Relaxed point defects in CdSnSbP (I212121)

Each is one defect in a periodic cell, named by the atoms that it adds and removes. Nearby atoms may have rearranged, and its site needn't be the most stable one. Unless it was free, the lattice is the bulk crystal's, which may come from another functional.

One interstitial Sb atom (Cd12P12Sb13Sn12, charge +1), loosely relaxed in r2SCAN+rVV10:
49
Lattice="9.3986 3.0638 6.1457 9.3986 -3.0638 -6.1457 0 12.2553 0" pbc="T T T"
Cd 9.105 -0.633 -4.255
Cd 9.467 4.508 -4.309
P 9.085 9.147 -3.641
P 7.502 5.815 -3.21
P 11.225 3.066 -3.089
P 4.899 9.187 -3.12
P 7.44 0.465 -2.825
Sb 11.391 8.81 -2.798
Cd 3.259 7.648 -1.871
Cd 3.043 1.398 -1.767
Cd 9.527 1.699 -1.752
Cd 15.741 7.692 -1.82
Cd 15.942 1.736 -1.672
Sn 6.073 4.433 -1.667
Sn 6.32 10.737 -1.672
Sn 12.763 11.022 -1.717
Sn 12.606 4.606 -1.627
Cd 8.767 7.276 -1.634
Sb 10.882 6.208 -0.124
Sb 14.07 9.147 -0.118
Sb 4.717 0.03 -0.016
Sb 11.021 0.13 -0.021
Sb 7.812 2.989 -0.026
Sb 14.14 2.975 0.029
Sb 17.236 6.23 0.026
Sb 4.849 6.284 -0.019
Sb 1.615 8.932 -0.045
Sb 1.698 2.993 0.136
Sb 7.755 9.143 0.115
Sb 17.466 12.231 0.131
Sn 3.415 10.382 1.467
Sn 9.475 4.538 1.604
Sn 15.46 4.791 1.633
Sn 15.637 10.634 1.578
Sn 9.487 10.713 1.598
Sn 3.363 4.665 1.652
Cd 12.409 7.734 1.651
Cd 6.312 1.477 1.765
Cd 12.591 1.496 1.812
Cd 6.443 7.49 1.962
P 10.882 2.977 3.04
P 13.866 6.15 3.048
P 8.003 12.236 3.022
P 4.962 3.248 3.094
P 8.221 6.131 3.148
P 4.804 9.051 3.111
P 10.925 9.234 3.076
Sn 9.503 13.673 4.475
Sn 9.554 7.727 4.606

One interstitial Sb atom (Cd12P12Sb13Sn12, charge -1), relaxed in r2SCAN+rVV10:
49
Lattice="9.3986 3.0638 6.1457 9.3986 -3.0638 -6.1457 0 12.2553 0" pbc="T T T"
Cd 9.845 4.2 -4.445
Cd 9.468 -1.492 -4.309
Sb 7.35 5.14 -3.684
P 7.692 -0.062 -3.073
P 13.973 6.084 -3.097
P 11.292 9.349 -3.129
P 11.31 2.775 -3.027
P 7.189 7.292 -2.466
Cd 15.709 1.622 -1.985
Cd 9.605 7.883 -2.012
Cd 2.859 1.175 -1.781
Cd 9.444 1.396 -1.836
Cd 3.162 7.654 -1.848
Sn 12.548 4.534 -1.658
Cd 15.628 7.473 -1.702
Sn 5.998 3.929 -1.597
Sn 6.21 10.744 -1.596
Sn 12.829 10.611 -1.484
Sb 4.913 6.135 -0.24
Sb 17.242 0.303 -0.076
Sb 14.088 2.887 -0.073
Sb 10.897 6.203 -0.145
Sb 4.702 0.125 0.041
Sb 1.641 2.956 -0.001
Sb 17.321 6.028 -0.009
Sb 1.59 9.109 -0.016
Sb 7.916 9.135 -0.049
Sb 11.022 12.216 -0.045
Sb 7.832 2.685 0.068
Sb 14.486 9.033 0.355
Sn 3.398 4.511 1.52
Sn 9.227 4.624 1.485
Sn 15.622 4.457 1.602
Sn 3.168 10.721 1.618
Cd 12.236 1.758 1.694
Cd 12.532 7.542 1.738
Cd 6.242 7.746 1.67
Sn 9.42 10.706 1.67
Sn 15.471 11.333 1.668
Cd 6.324 1.35 1.979
P 7.904 6.221 2.914
P 10.498 3.022 3.028
P 13.876 5.68 3.019
P 10.909 9.137 3.039
P 4.742 3.004 3.078
P 13.865 12.635 3.096
P 7.905 12.056 3.215
Sn 9.466 7.555 4.425
Sn 9.211 13.707 4.593

One interstitial Sb atom (Cd12P12Sb13Sn12, charge -3), relaxed in r2SCAN+rVV10:
49
Lattice="9.3986 3.0638 6.1457 9.3986 -3.0638 -6.1457 0 12.2553 0" pbc="T T T"
Cd 9.308 4.467 -4.658
Cd 9.438 -1.562 -4.319
Sn 5.578 0.987 -3.491
P 11.134 3.084 -3.246
P 8.213 6.413 -3.178
P 11.371 9.357 -3.204
P 4.992 9.184 -3.11
P 7.85 -0.156 -2.951
P 14.082 6.119 -2.967
Cd 2.95 1.342 -1.896
Cd 9.512 1.559 -1.91
Cd 3.273 7.687 -1.92
Cd 9.652 8.072 -1.903
Cd 15.791 1.647 -1.8
Sn 12.605 4.488 -1.678
Sn 6.825 5.012 -1.572
Cd 15.908 7.562 -1.648
Sn 12.815 10.752 -1.643
Sn 6.442 10.575 -1.512
Sb 10.806 6.061 -0.26
Sb 4.67 -0.029 -0.094
Sb 11.035 0.055 -0.109
Sb 7.901 2.971 -0.052
Sb 1.65 9.063 -0.086
Sb 17.304 0.077 -0.047
Sb 1.528 2.963 0.018
Sb 14.261 3.095 0.023
Sb 4.825 6.27 -0.043
Sb 17.075 5.746 0.098
Sb 7.962 8.969 0.14
Sb 14.157 8.963 0.1
Sn 3.206 4.576 1.521
Cd 12.702 1.431 1.63
Cd 6.127 1.597 1.645
Sn 9.47 4.505 1.644
Cd 11.986 7.709 1.554
Sn 15.807 10.669 1.616
Sn 9.307 10.92 1.594
Sn 3.255 10.624 1.656
Cd 6.297 7.558 1.944
Sb 15.077 6.849 2.381
P 10.872 2.833 2.949
P 4.715 3.216 3.043
P 10.821 9.462 2.956
P 7.771 12.349 3.015
P 8.159 6.135 3.098
P 12.965 6.795 3.722
Sn 9.543 7.838 4.485
Sn 9.386 13.71 4.455

One interstitial Sb atom (Cd12P12Sb13Sn12, charge +2, atomic moments summing to 0.6 μB), relaxed in r2SCAN+rVV10:
49
Lattice="9.3986 3.0638 6.1457 9.3986 -3.0638 -6.1457 0 12.2553 0" pbc="T T T"
Cd 10.097 3.785 -4.737
Cd 9.359 -1.539 -4.314
P 4.805 3.077 -3.117
P 14.043 6.122 -3.079
P 11.144 9.298 -3.08
P 7.688 -0.063 -3.018
P 7.404 6.566 -3.01
P 11.369 2.767 -2.905
P 4.318 9.472 -2.669
Cd 15.681 7.705 -1.885
Cd 9.434 7.807 -1.906
Cd 9.387 1.445 -1.777
Cd 15.792 1.475 -1.784
Cd 3.137 1.602 -1.819
Sn 6.232 4.639 -1.717
Sn 12.64 4.582 -1.604
Cd 2.897 7.526 -1.624
Sn 12.613 10.746 -1.611
Sn 6.195 10.773 -1.494
Sb 10.969 6.275 -0.18
Sb 7.825 3.019 -0.112
Sb 11.001 0.073 0.019
Sb 1.561 2.933 0.042
Sb 14.237 2.971 -0.011
Sb 17.248 6.111 -0.043
Sb 4.687 6.189 0.022
Sb 7.828 9.081 -0.005
Sb 4.664 0.191 0.061
Sb 14.156 9.185 0.108
Sb 1.456 9.306 0.092
Sb 17.195 12.186 0.153
Sb 17.357 9.226 0.677
Sn 9.369 4.71 1.447
Sn 9.437 10.68 1.605
Cd 12.496 1.686 1.715
Sn 3.337 4.387 1.653
Sn 15.696 4.568 1.709
Cd 12.521 7.595 1.716
Sn 3.19 10.783 1.72
Cd 6.411 1.478 1.783
Cd 6.283 7.633 1.801
Sn 15.104 11.204 1.903
P 10.919 3.31 2.863
P 7.941 6.085 3.027
P 10.87 9.116 3.02
P 4.797 2.95 3.124
P 8.075 12.268 3.069
Sn 9.5 14.056 4.282
Sn 9.45 7.564 4.436

One interstitial Sb atom (Cd12P12Sb13Sn12, charge -2, atomic moments summing to 0.5 μB), loosely relaxed in r2SCAN+rVV10:
49
Lattice="9.3986 3.0638 6.1457 9.3986 -3.0638 -6.1457 0 12.2553 0" pbc="T T T"
Cd 9.333 4.482 -4.585
Cd 9.415 -1.571 -4.319
Sn 5.681 1.007 -3.633
P 11.15 3.094 -3.22
P 8.214 6.427 -3.166
P 11.357 9.358 -3.215
P 4.972 9.197 -3.135
P 14.086 6.149 -3.024
P 7.849 -0.157 -2.92
P 3.596 3.754 -2.334
Cd 3.004 1.354 -1.905
Cd 9.506 1.586 -1.9
Cd 15.831 1.593 -1.852
Cd 3.274 7.675 -1.94
Cd 9.687 8.046 -1.883
Sn 12.634 4.525 -1.691
Cd 15.851 7.577 -1.671
Sn 6.841 5.03 -1.551
Sn 12.776 10.756 -1.635
Sn 6.429 10.551 -1.516
Sb 10.873 6.084 -0.218
Sb 4.709 -0.004 -0.111
Sb 10.995 0.045 -0.109
Sb 17.311 0.061 -0.054
Sb 4.8 6.248 -0.056
Sb 1.638 9.031 -0.102
Sb 1.511 2.946 0.019
Sb 7.908 2.983 -0.04
Sb 14.256 3.008 -0.036
Sb 17.053 5.805 0.132
Sb 7.961 8.952 0.124
Sb 14.139 8.985 0.097
Sn 3.19 4.564 1.53
Cd 12.652 1.428 1.625
Sn 9.493 4.513 1.641
Cd 12.02 7.724 1.632
Sn 3.214 10.641 1.596
Sn 15.81 10.675 1.612
Sn 9.289 10.893 1.597
Cd 6.151 1.603 1.664
Cd 6.284 7.557 1.913
Sb 15.072 6.858 2.409
P 10.888 2.852 2.969
P 4.699 3.195 3.049
P 10.774 9.45 3.005
P 7.778 12.337 3.021
P 8.143 6.133 3.069
Sn 9.49 7.803 4.508
Sn 9.396 13.701 4.452

One interstitial Sn atom (Cd12P12Sb12Sn13, charge +4), loosely relaxed in r2SCAN+rVV10:
49
Lattice="9.3986 3.0638 6.1457 9.3986 -3.0638 -6.1457 0 12.2553 0" pbc="T T T"
Cd 9.402 -1.628 -4.393
Cd 9.662 4.812 -4.009
P 5.02 3.114 -3.231
P 11.108 9.15 -3.182
P 7.513 6.141 -3.108
P 14.048 6.177 -3.019
P 7.881 -0.17 -2.922
P 11.204 3.083 -2.948
P 4.705 9.339 -2.943
Cd 15.604 1.499 -1.883
Cd 3.046 7.681 -1.854
Cd 9.437 7.74 -1.852
Cd 15.664 7.736 -1.851
Sn 12.436 10.844 -1.87
Cd 2.99 1.546 -1.791
Cd 9.503 1.527 -1.799
Sn 12.66 4.621 -1.545
Sn 6.273 10.728 -1.527
Sn 6.235 4.586 -1.447
Sb 17.193 0.11 -0.072
Sb 10.898 6.156 -0.075
Sb 11.047 0.085 0.041
Sb 4.711 0.205 -0.042
Sb 7.835 2.862 -0.018
Sb 14.153 2.913 0.016
Sb 1.472 3.06 -0.025
Sb 4.621 6.308 -0.028
Sb 7.775 9.001 -0.002
Sb 1.566 9.098 0.034
Sb 13.768 9.382 0.179
Sb 17.776 5.834 0.391
Sn 15.781 7.644 1.183
Sn 9.368 10.696 1.53
Sn 9.357 4.532 1.562
Sn 3.104 4.667 1.581
Sn 3.218 10.736 1.564
Sn 15.839 4.269 1.728
Sn 15.52 11.02 1.686
Cd 12.32 7.527 1.831
Cd 6.199 7.643 1.849
Cd 6.301 1.467 1.851
Cd 12.515 1.626 1.852
P 4.593 3.088 2.928
P 7.867 6.045 2.969
P 10.818 9.225 3.019
P 10.801 3.077 3.057
P 7.99 12.217 3.108
Sn 9.372 7.592 4.252
Sn 9.413 13.78 4.541

One interstitial Sn atom (Cd12P12Sb12Sn13, charge +1, atomic moments summing to 0.6 μB), relaxed in r2SCAN+rVV10:
49
Lattice="9.3986 3.0638 6.1457 9.3986 -3.0638 -6.1457 0 12.2553 0" pbc="T T T"
Cd 9.326 -1.565 -4.34
Cd 9.642 4.294 -4.218
P 13.941 6.04 -3.163
P 7.66 6.173 -3.203
P 4.851 3.098 -3.078
P 11.085 9.258 -3.075
P 7.697 -0.055 -3.016
P 14.06 -0.026 -3.047
P 11.228 2.861 -2.927
P 4.482 9.405 -2.752
Cd 9.37 7.679 -1.962
Cd 15.766 1.502 -1.855
Cd 15.528 7.515 -1.866
Cd 9.364 1.448 -1.746
Cd 3.223 1.636 -1.744
Sn 6.325 4.606 -1.656
Cd 2.973 7.585 -1.651
Sn 12.588 4.557 -1.591
Sn 12.538 10.769 -1.624
Sn 6.225 10.767 -1.491
Sb 10.989 6.305 -0.153
Sb 1.545 2.939 0.044
Sb 7.852 2.978 0.027
Sb 14.237 2.968 -0.043
Sb 17.271 6.121 0.019
Sb 4.715 6.193 -0.008
Sb 7.86 9.066 -0.022
Sb 1.481 9.232 0.031
Sb 17.213 12.244 0.006
Sb 10.959 0.078 0.071
Sb 4.721 0.174 0.109
Sb 14.134 9.234 0.075
Sn 17.223 9.183 0.142
Sn 9.443 4.716 1.5
Sn 3.216 4.506 1.62
Cd 12.569 1.633 1.709
Sn 15.676 4.56 1.71
Cd 12.569 7.614 1.742
Sn 9.401 10.679 1.667
Sn 3.124 10.775 1.659
Cd 6.303 7.627 1.775
Cd 6.365 1.503 1.913
Sn 15.386 11.087 1.935
P 11.07 3.34 2.871
P 7.981 6.124 3.035
P 10.904 9.142 3.037
P 8.049 12.266 3.183
Sn 9.617 14.094 4.283
Sn 9.473 7.615 4.467

Cd in place of one P atom (Cd13P11Sb12Sn12, charge -1), relaxed in r2SCAN+rVV10:
48
Lattice="9.3986 3.0638 6.1457 9.3986 -3.0638 -6.1457 0 12.2553 0" pbc="T T T"
Cd 9.499 4.571 -4.407
Cd 8.97 -1.532 -4.304
P 7.662 5.968 -3.159
P 11.148 3.066 -3.078
P 4.919 9.195 -3.079
Cd 10.89 9.188 -3.074
P 7.66 0.162 -2.998
Cd 3.178 7.657 -1.937
Cd 9.495 1.562 -1.754
Cd 15.724 1.7 -1.846
Cd 8.965 7.661 -1.845
Cd 15.678 7.696 -1.791
Sn 12.581 10.905 -1.759
Cd 3.087 1.551 -1.668
Sn 6.188 4.534 -1.662
Sn 12.583 4.608 -1.629
Sn 6.266 10.792 -1.593
Sb 10.884 6.309 -0.212
Sb 17.145 0.034 -0.114
Sb 1.676 9.057 -0.09
Sb 14.039 9.184 -0.087
Sb 7.834 2.977 -0.023
Sb 14.089 2.958 0.039
Sb 4.692 6.234 -0.047
Sb 17.235 6.215 0.014
Sb 11.066 0.136 0.077
Sb 7.742 9.16 0.108
Sb 4.641 12.27 0.081
Sb 1.487 2.886 0.204
Sn 3.185 4.588 1.621
Sn 9.47 4.608 1.557
Sn 15.585 4.66 1.65
Sn 9.465 10.723 1.629
Sn 15.666 10.659 1.584
Cd 12.485 7.644 1.66
Cd 6.281 1.499 1.789
Cd 6.326 7.489 1.842
Sn 3.187 10.545 1.751
Cd 12.57 1.534 1.924
P 4.757 3.199 3.047
P 10.898 3.116 3.082
P 8.101 6.127 3.071
P 14.056 6.128 3.068
P 4.759 9.058 3.091
P 10.896 9.142 3.054
P 8.004 12.257 3.071
Sn 9.468 13.79 4.509
Sn 9.47 7.648 4.581

Cd in place of one P atom (Cd13P11Sb12Sn12, charge -3), relaxed in r2SCAN+rVV10:
48
Lattice="9.3986 3.0638 6.1457 9.3986 -3.0638 -6.1457 0 12.2553 0" pbc="T T T"
Cd 9.52 4.456 -4.241
Cd 9.264 -1.882 -4.009
P 7.614 5.935 -3.186
P 7.741 0.021 -3.083
P 4.919 9.169 -3.064
P 11.162 2.958 -2.935
Cd 11.185 8.825 -2.775
Cd 8.736 7.876 -2.06
Cd 3.157 7.629 -1.92
Cd 15.629 7.648 -1.796
Cd 2.999 1.493 -1.65
Cd 9.34 1.514 -1.656
Cd 15.67 1.665 -1.741
Sn 12.526 4.763 -1.683
Sn 12.571 10.916 -1.72
Sn 6.179 4.493 -1.643
Sn 6.271 10.809 -1.608
Sb 10.902 6.744 -0.596
Sb 17.256 0.081 -0.051
Sb 14.064 9.224 -0.071
Sb 13.973 3.048 0.032
Sb 4.69 6.203 -0.029
Sb 1.666 8.922 0.035
Sb 4.732 0.105 0.065
Sb 11.041 0.129 0.122
Sb 8.012 3.247 0.064
Sb 17.228 6.233 0.059
Sb 7.683 9.149 0.14
Sb 1.443 2.847 0.268
Sn 3.169 4.563 1.649
Sn 9.916 4.82 1.63
Cd 12.483 7.608 1.608
Sn 3.312 10.535 1.611
Sn 15.695 10.691 1.554
Cd 6.458 1.603 1.735
Sn 15.608 4.6 1.666
Sn 9.477 10.655 1.658
Cd 6.398 7.347 1.88
Cd 12.565 1.533 1.988
P 4.77 3.158 3.05
P 4.822 9.003 2.988
P 8.13 6.014 3.128
P 14.04 6.063 3.07
P 10.891 9.055 3.088
P 7.978 12.182 3.086
P 10.838 2.931 3.22
Sn 9.418 7.59 4.632
Sn 9.445 13.634 4.618

Cd in place of one Sb atom (Cd13P12Sb11Sn12, charge -1), relaxed in r2SCAN+rVV10:
48
Lattice="9.3986 3.0638 6.1457 9.3986 -3.0638 -6.1457 0 12.2553 0" pbc="T T T"
Cd 9.291 4.563 -4.406
Cd 9.386 -1.683 -3.99
P 7.736 0.066 -3.066
P 11.079 3.174 -3.129
P 7.691 6.113 -3.07
P 14.001 6.167 -3.121
P 4.822 9.268 -3.059
P 13.985 0.059 -2.997
P 11.122 9.103 -2.866
Cd 9.436 1.673 -1.86
Cd 15.716 1.617 -1.836
Cd 15.788 7.513 -1.786
Cd 3.196 7.695 -1.779
Sn 6.175 4.59 -1.651
Sn 12.501 4.679 -1.673
Cd 9.288 7.604 -1.692
Sn 12.64 10.706 -1.56
Sn 6.23 10.832 -1.597
Sb 10.906 0.05 -0.092
Sb 14.049 2.999 -0.064
Sb 17.445 5.962 -0.14
Sb 17.313 0.219 0.049
Sb 4.555 0.267 -0.037
Cd 1.547 2.223 -0.016
Sb 7.755 2.942 -0.043
Sb 4.43 5.953 0.029
Sb 1.542 9.12 -0.001
Sb 7.697 9.108 0.034
Sb 14.24 9.063 0.002
Sb 10.964 6.24 0.053
Sn 15.688 4.594 1.523
Sn 9.302 4.597 1.556
Sn 3.091 10.778 1.623
Sn 9.329 10.756 1.614
Sn 15.695 10.788 1.645
Cd 12.502 1.454 1.705
Sn 2.761 4.275 1.688
Cd 6.061 7.513 1.704
Cd 12.477 7.867 1.771
Cd 6.194 1.582 1.862
P 10.775 2.996 2.923
P 14.178 6.177 2.927
P 7.93 6.185 2.984
P 10.827 9.341 3.074
P 7.876 12.295 3.085
Cd 12.545 4.504 3.962
Sn 9.77 7.364 4.412
Sn 9.379 13.816 4.514

Cd in place of one Sb atom (Cd13P12Sb11Sn12, charge -2, atomic moments summing to 0.5 μB), relaxed in r2SCAN+rVV10:
48
Lattice="9.3986 3.0638 6.1457 9.3986 -3.0638 -6.1457 0 12.2553 0" pbc="T T T"
Cd 9.33 4.536 -4.412
Cd 9.44 -1.637 -4.097
P 7.731 0.023 -3.076
P 11.106 3.129 -3.127
P 7.713 6.092 -3.083
P 13.995 6.156 -3.124
P 4.829 9.253 -3.073
P 14.024 0.052 -2.968
P 11.109 9.1 -2.889
Cd 9.439 1.61 -1.888
Cd 15.727 1.592 -1.757
Cd 15.756 7.548 -1.804
Cd 3.184 7.693 -1.807
Sn 6.2 4.589 -1.655
Sn 12.497 4.67 -1.661
Cd 9.291 7.618 -1.716
Sn 12.63 10.687 -1.576
Sn 6.198 10.844 -1.591
Sb 17.408 6.018 -0.158
Sb 10.943 0.063 -0.09
Sb 4.486 0.271 -0.056
Sb 7.752 2.896 -0.068
Cd 1.551 2.45 0.034
Sb 14.064 3.029 -0.027
Sb 4.52 6.038 0.013
Sb 14.173 9.007 0.006
Sb 1.55 9.114 -0.01
Sb 7.73 9.142 0.014
Sb 17.296 0.145 0.088
Sb 10.919 6.211 0.063
Sn 15.721 4.621 1.55
Sn 9.278 4.543 1.563
Sn 15.664 10.726 1.629
Sn 3.09 10.772 1.629
Sn 9.359 10.763 1.607
Cd 12.515 1.473 1.729
Sn 2.897 4.321 1.651
Cd 6.133 7.563 1.706
Cd 6.156 1.551 1.828
Cd 12.446 7.791 1.806
P 10.778 2.992 2.951
P 7.906 6.139 2.99
P 14.198 6.16 2.953
P 10.817 9.315 3.081
P 7.88 12.295 3.057
Cd 12.421 4.643 4.032
Sn 9.694 7.364 4.432
Sn 9.362 13.8 4.511

Cd in place of one Sn atom (Cd13P12Sb12Sn11, charge -2), relaxed in r2SCAN+rVV10:
48
Lattice="9.3986 3.0638 6.1457 9.3986 -3.0638 -6.1457 0 12.2553 0" pbc="T T T"
Cd 9.4 4.597 -4.418
Cd 9.391 -1.568 -4.228
P 14.014 0.02 -3.076
P 4.835 3.023 -3.061
P 11.089 3.107 -3.123
P 7.714 6.104 -3.123
P 14.026 6.143 -3.091
P 7.716 0.009 -3.03
P 11.104 9.164 -3.018
Cd 3.119 1.51 -1.798
Cd 9.48 1.54 -1.809
Cd 15.679 1.565 -1.798
Cd 3.12 7.602 -1.811
Cd 9.315 7.662 -1.795
Cd 15.675 7.751 -1.818
Sn 12.545 4.625 -1.661
Sn 6.278 4.595 -1.64
Sn 6.254 10.656 -1.629
Sn 12.53 10.781 -1.603
Sb 17.23 6.193 -0.051
Sb 4.715 0.079 -0.012
Sb 7.854 2.97 -0.025
Sb 14.078 2.99 -0.004
Sb 4.721 6.209 0.023
Sb 10.963 6.233 -0.02
Sb 1.568 9.145 -0.043
Sb 14.054 9.088 0.016
Sb 7.872 9.164 -0.002
Sb 10.866 12.25 -0.008
Sb 17.223 0.121 0.058
Sb 1.554 2.903 0.067
Sn 3.138 4.583 1.624
Sn 9.409 4.599 1.621
Sn 15.695 4.577 1.623
Sn 3.137 10.733 1.629
Sn 15.624 10.72 1.624
Cd 12.439 1.478 1.696
Cd 6.265 1.548 1.811
Cd 6.331 7.689 1.753
Cd 9.389 10.687 1.75
Cd 12.533 7.611 1.866
P 14.146 12.258 3.04
P 10.845 3.053 3.065
P 7.974 6.137 3.078
P 10.895 9.115 3.098
P 7.916 12.319 3.062
Sn 9.481 7.629 4.534
Sn 9.325 13.811 4.508

Cd in place of one Sn atom (Cd13P12Sb12Sn11, charge -1, atomic moments summing to 0.5 μB), relaxed in r2SCAN+rVV10:
48
Lattice="9.3986 3.0638 6.1457 9.3986 -3.0638 -6.1457 0 12.2553 0" pbc="T T T"
Cd 9.363 4.576 -4.421
Cd 9.413 -1.554 -4.248
P 7.706 -0.005 -3.064
P 14.008 0.033 -3.069
P 4.827 3.014 -3.057
P 11.075 3.1 -3.118
P 7.713 6.112 -3.124
P 14.043 6.136 -3.097
P 4.746 9.187 -3.103
P 11.105 9.15 -3.045
Cd 3.113 1.505 -1.799
Cd 9.417 1.552 -1.842
Cd 15.689 1.569 -1.809
Cd 3.141 7.598 -1.781
Cd 9.339 7.646 -1.823
Cd 15.66 7.755 -1.812
Sn 12.537 4.621 -1.665
Sn 6.278 4.593 -1.649
Sn 6.237 10.678 -1.64
Sn 12.531 10.75 -1.629
Sb 17.188 6.17 -0.051
Sb 10.799 12.213 -0.062
Sb 4.705 0.078 -0.002
Sb 17.233 0.144 0.05
Sb 14.031 2.937 -0.022
Sb 7.84 2.972 -0.017
Sb 10.969 6.238 -0.02
Sb 4.785 6.252 0.034
Sb 1.557 9.115 -0.037
Sb 14.055 9.1 0.025
Sb 7.964 9.236 -0.04
Sb 1.591 2.933 0.072
Sn 15.644 4.541 1.614
Sn 3.161 4.622 1.632
Sn 9.416 4.593 1.617
Sn 3.138 10.705 1.618
Sn 15.636 10.736 1.618
Cd 12.395 1.422 1.717
Cd 6.25 1.554 1.817
Cd 6.398 7.738 1.771
Cd 12.544 7.602 1.861
Cd 9.395 10.693 1.877
P 10.847 3.043 3.066
P 7.993 6.152 3.079
P 10.928 9.107 3.121
P 7.908 12.344 3.083
Sn 9.334 13.817 4.53
Sn 9.481 7.638 4.554

Sn in place of one Cd atom (Cd11P12Sb12Sn13, charge +2), relaxed in r2SCAN+rVV10:
48
Lattice="9.3986 3.0638 6.1457 9.3986 -3.0638 -6.1457 0 12.2553 0" pbc="T T T"
Sn 9.406 -1.541 -4.494
Cd 9.396 4.576 -4.318
P 7.804 -0.039 -3.078
P 4.827 3.028 -3.07
P 7.704 6.096 -3.07
P 13.961 6.163 -3.082
P 4.799 9.193 -3.055
P 11.022 9.229 -3.091
P 14.022 -0.01 -3.05
P 11.081 3.083 -3.043
Cd 3.159 1.456 -1.854
Cd 9.433 1.558 -1.776
Cd 15.648 1.627 -1.838
Cd 9.345 7.637 -1.813
Cd 3.11 7.664 -1.809
Cd 15.656 7.667 -1.836
Sn 6.249 4.577 -1.615
Sn 12.535 4.628 -1.618
Sn 6.297 10.659 -1.61
Sn 12.514 10.786 -1.604
Sb 17.147 0.026 -0.031
Sb 4.749 0.108 -0.021
Sb 10.944 0.101 0.049
Sb 1.648 3.033 -0.033
Sb 7.813 2.96 -0.002
Sb 14.073 2.967 0.004
Sb 4.663 6.202 -0.008
Sb 17.222 6.243 -0.001
Sb 10.969 6.256 -0.015
Sb 1.548 9.084 0.009
Sb 7.838 9.063 0.038
Sb 14.082 9.099 -0.035
Sn 9.397 4.608 1.584
Sn 15.678 4.582 1.59
Sn 3.139 10.733 1.564
Sn 3.168 4.626 1.718
Sn 9.406 10.695 1.655
Sn 15.612 10.677 1.687
Cd 6.289 1.517 1.831
Cd 12.527 1.531 1.831
Cd 12.557 7.64 1.813
Cd 6.209 7.652 1.81
P 10.841 3.081 3.049
P 7.94 6.135 3.038
P 10.876 9.162 3.085
P 7.955 12.247 3.087
Sn 9.35 7.678 4.497
Sn 9.443 13.773 4.493

One Sb vacancy (Cd32P32Sb31Sn32, charge -1), relaxed in r2SCAN+rVV10:
127
Lattice="0 -12.2553 -12.2914 0 12.2553 -12.2914 12.5315 -12.2553 0" pbc="T T T"
Cd 6.311 -4.57 -22.816
P 8.012 -6.117 -21.588
P 10.959 -9.143 -21.513
P 4.631 -3.03 -21.545
P 1.736 0.06 -21.504
Cd 6.353 -7.661 -20.317
Cd 0.029 -1.482 -20.264
Sn 9.477 -10.705 -20.073
Sn 3.161 -4.56 -20.095
Sb 4.767 -6.206 -18.525
Sb 10.989 -12.348 -18.411
Sb 7.852 -9.086 -18.444
Sb 1.579 -2.956 -18.449
Sb 7.846 -2.993 -18.44
Sb 1.586 3.147 -18.424
Sb 10.922 -6.189 -18.339
Sb 4.746 -0.138 -18.348
Sn 6.223 -10.686 -16.804
Sn 0.037 -4.612 -16.794
Sn 6.266 -4.608 -16.797
Sn 0.023 1.538 -16.782
Sn 6.313 1.542 -16.782
Sn 0.009 7.702 -16.774
Cd 3.144 -7.577 -16.728
Cd 9.411 -1.522 -16.65
Cd 9.408 -13.8 -16.614
Cd 9.341 -7.664 -16.56
Cd 3.144 -1.585 -16.578
Cd 3.15 4.605 -16.634
P 11.081 -15.333 -15.352
P 7.711 -12.22 -15.389
P 4.731 -9.139 -15.36
P 1.482 -6.159 -15.368
P 4.826 3.068 -15.352
P 1.475 6.146 -15.354
P 11.072 -9.191 -15.345
P 7.68 -6.122 -15.291
P 4.809 -3.118 -15.309
P 11.066 -3.024 -15.329
P 1.48 -0.001 -15.341
P 7.77 0 -15.337
Cd 9.386 -10.716 -14.076
Cd 2.785 -10.398 -14.078
Cd 9.383 -4.571 -14.064
Cd 3.154 1.531 -14.079
Cd 9.542 -16.963 -13.995
Sn 0.475 -8.152 -13.95
Cd 3.173 -4.715 -14.042
Sn 6.202 -13.693 -13.939
Sn 6.175 -7.644 -13.857
Sn 0.021 -1.551 -13.914
Sn 6.293 -1.547 -13.92
Sn 0.009 4.608 -13.919
Sb 11.282 -18.593 -12.453
Sb 7.827 -15.375 -12.368
Sb 4.545 -11.983 -12.382
Sb 10.962 -12.177 -12.301
Sb 7.806 -9.28 -12.286
Sb 10.968 -6.028 -12.288
Sb 1.587 -3.183 -12.3
Sb 4.725 0.084 -12.288
Sb 1.574 2.981 -12.291
Sb 7.892 2.983 -12.301
Sb 4.723 6.227 -12.299
Sb 1.588 9.15 -12.293
Sb 7.846 -3.125 -12.231
Sb 11.146 0.271 -12.209
Sb 4.406 -6.343 -12.13
Sn 9.521 -19.899 -10.721
Sn 9.389 -13.812 -10.679
Sn 3.171 -13.727 -10.68
Sn 9.389 -7.661 -10.667
Sn 3.14 -1.548 -10.676
Sn 9.48 -1.443 -10.658
Sn 3.145 4.61 -10.668
Sn 2.687 -8.162 -10.628
Cd 0.004 -4.708 -10.551
Cd 6.14 -4.708 -10.584
Cd 6.207 -10.729 -10.491
Cd 12.528 -10.732 -10.507
Cd 0.384 -10.395 -10.511
Cd 6.305 1.555 -10.512
Cd 0.018 7.69 -10.509
P 10.88 -15.381 -9.295
P 7.918 -12.263 -9.257
P 4.587 -9.201 -9.175
P 10.863 -9.188 -9.233
P 1.673 -6.169 -9.214
P 7.922 -6.113 -9.249
P 4.604 -3.074 -9.231
P 10.887 -3.034 -9.224
P 1.68 -0.002 -9.247
P 7.976 0.033 -9.208
P 4.616 3.075 -9.237
P 1.685 6.153 -9.233
Cd 6.262 -7.653 -7.96
Cd 0.017 -1.591 -8.02
Cd 6.286 -1.546 -7.979
Cd 0.01 4.609 -7.955
Cd 6.284 -13.777 -7.934
Cd 12.522 -19.82 -7.849
Sn 9.429 -16.86 -7.794
Sn 9.38 -10.723 -7.811
Sn 3.128 -4.625 -7.791
Sn 9.401 -4.583 -7.802
Sn 3.142 1.538 -7.803
Sn 3.227 -10.75 -7.694
Sb 10.949 -12.401 -6.243
Sb 7.85 -9.081 -6.151
Sb 10.974 -6.196 -6.161
Sb 1.58 -2.961 -6.15
Sb 4.715 -0.082 -6.173
Sb 1.566 3.143 -6.165
Sb 4.724 -6.199 -6.13
Sb 7.844 -2.962 -6.147
Sn 12.46 -10.749 -4.599
Sn 6.288 -4.58 -4.49
Cd 9.436 -7.65 -4.332
Cd 3.132 -1.472 -4.342
P 11.108 -9.197 -3.119
P 4.788 -3.029 -3.08
P 1.429 0.065 -3.089
P 7.766 -6.112 -3.047
Cd 9.488 -10.725 -1.804
Cd 3.139 -4.577 -1.788
Sn 6.301 -7.659 -1.628
Sn 0.003 -1.47 -1.613
